Relaxed surfaces of Hf3B4 (Immm)

Miller indices refer to the conventional cell with roughly a = 3.2 Å, b = 3.5 Å, c = 14.7 Å. A slab's termination, or an adsorbate's site, needn't be the most stable one. Unless it was free, the lattice is the bulk crystal's, which may come from another functional.

A (001) slab (8 B and 6 Hf atoms), relaxed in r2SCAN+rVV10:
14
Lattice="3.1754 0 0 0 3.4847 0 0 0 27.6478" pbc="T T F"
Hf 1.588 0 7.567
B 0 1.742 8.355
B 1.588 1.742 9.271
Hf 0 0 10.186
B 1.588 1.742 11.118
B 0 1.742 12.067
Hf 1.588 0 12.853
Hf 0 1.742 14.795
B 1.588 0 15.581
B 0 0 16.53
Hf 1.588 1.742 17.462
B 0 0 18.377
B 1.588 0 19.293
Hf 0 1.742 20.08
